Relaxed surfaces of YSnPd2 (Fm-3m)

Miller indices refer to the conventional cell with roughly a = 6.7 Å. A slab's termination, or an adsorbate's site, needn't be the most stable one. Unless it was free, the lattice is the bulk crystal's, which may come from another functional.

A (110) slab with O added as an adsorbate (1 O, 12 Pd, 6 Sn and 6 Y atoms), relaxed in RPBE with the first 16 atoms held:
25
Lattice="4.8529 6.863 0 -4.8529 6.863 0 0 0 20.1529" pbc="T T F"
Y 0 0 6.328
Y 0 6.863 6.328
Sn 0 3.431 6.436
Sn 0 10.294 6.436
Pd -2.426 5.072 6.522
Pd 2.426 5.072 6.522
Pd -2.426 8.654 6.522
Pd 2.426 8.654 6.522
Pd 0 1.557 8.826
Y -2.426 3.431 8.826
Y 2.426 3.431 8.826
Pd 0 5.306 8.826
Sn -2.426 6.863 8.826
Sn 2.426 6.863 8.826
Pd 0 8.42 8.826
Pd 0 12.169 8.826
Pd -2.426 5.275 11.056
Pd -2.426 8.451 11.056
Sn 0 3.432 11.178
Sn 0 10.294 11.178
Pd 2.427 4.499 11.431
Pd 2.427 9.227 11.431
Y 0.44 6.863 11.475
Y 4.413 6.863 11.474
O 2.427 6.863 12.249

A (110) slab (12 Pd, 6 Sn and 6 Y atoms), relaxed in RPBE with the first 16 atoms held:
24
Lattice="4.8529 6.863 0 -4.8529 6.863 0 0 0 20.1529" pbc="T T F"
Y 0 0 6.328
Y 0 6.863 6.328
Sn 0 3.431 6.436
Sn 0 10.294 6.436
Pd -2.426 5.072 6.522
Pd 2.426 5.072 6.522
Pd -2.426 8.654 6.522
Pd 2.426 8.654 6.522
Pd 0 1.557 8.826
Y -2.426 3.431 8.826
Y 2.426 3.431 8.826
Pd 0 5.306 8.826
Sn -2.426 6.863 8.826
Sn 2.426 6.863 8.826
Pd 0 8.42 8.826
Pd 0 12.169 8.826
Pd -2.426 5.088 11.126
Pd 2.426 5.061 11.125
Pd -2.426 8.638 11.126
Pd 2.426 8.665 11.125
Sn 0 3.431 11.214
Sn 0 10.294 11.214
Y 0.008 6.863 11.312
Y 4.845 6.863 11.312

A (110) slab with CO added as an adsorbate (1 C, 1 O, 12 Pd, 6 Sn and 6 Y atoms), relaxed in RPBE with the first 16 atoms held:
26
Lattice="4.8529 6.863 0 -4.8529 6.863 0 0 0 20.1529" pbc="T T F"
Y 0 0 6.328
Y 0 6.863 6.328
Sn 0 3.431 6.436
Sn 0 10.294 6.436
Pd -2.426 5.072 6.522
Pd 2.426 5.072 6.522
Pd -2.426 8.654 6.522
Pd 2.426 8.654 6.522
Pd 0 1.557 8.826
Y -2.426 3.431 8.826
Y 2.426 3.431 8.826
Pd 0 5.306 8.826
Sn -2.426 6.863 8.826
Sn 2.426 6.863 8.826
Pd 0 8.42 8.826
Pd 0 12.169 8.826
Pd 2.391 5.1 11.11
Pd 2.391 8.626 11.11
Sn -0.031 3.419 11.177
Sn -0.031 10.307 11.177
Pd -2.464 4.867 11.308
Y -4.801 6.863 11.348
Pd -2.464 8.859 11.308
Y -0.032 6.863 11.4
C -2.58 6.863 12.353
O -1.6 6.863 13.138

A (110) slab with CO added as an adsorbate (1 C, 1 O, 12 Pd, 6 Sn and 6 Y atoms), relaxed in RPBE with the first 16 atoms held:
26
Lattice="4.8529 6.863 0 -4.8529 6.863 0 0 0 20.1529" pbc="T T F"
Y 0 0 6.328
Y 0 6.863 6.328
Sn 0 3.431 6.436
Sn 0 10.294 6.436
Pd -2.426 5.072 6.522
Pd 2.426 5.072 6.522
Pd -2.426 8.654 6.522
Pd 2.426 8.654 6.522
Pd 0 1.557 8.826
Y -2.426 3.431 8.826
Y 2.426 3.431 8.826
Pd 0 5.306 8.826
Sn -2.426 6.863 8.826
Sn 2.426 6.863 8.826
Pd 0 8.42 8.826
Pd 0 12.169 8.826
Pd -2.427 5.116 11.11
Pd -2.427 8.55 11.094
Pd 2.426 8.711 11.089
Sn 0.002 3.36 11.18
Sn -0.003 10.224 11.18
Y 0.081 6.769 11.315
Y 4.771 6.769 11.315
Pd 2.426 4.762 11.841
C 2.424 5.682 13.513
O 2.423 6.043 14.622
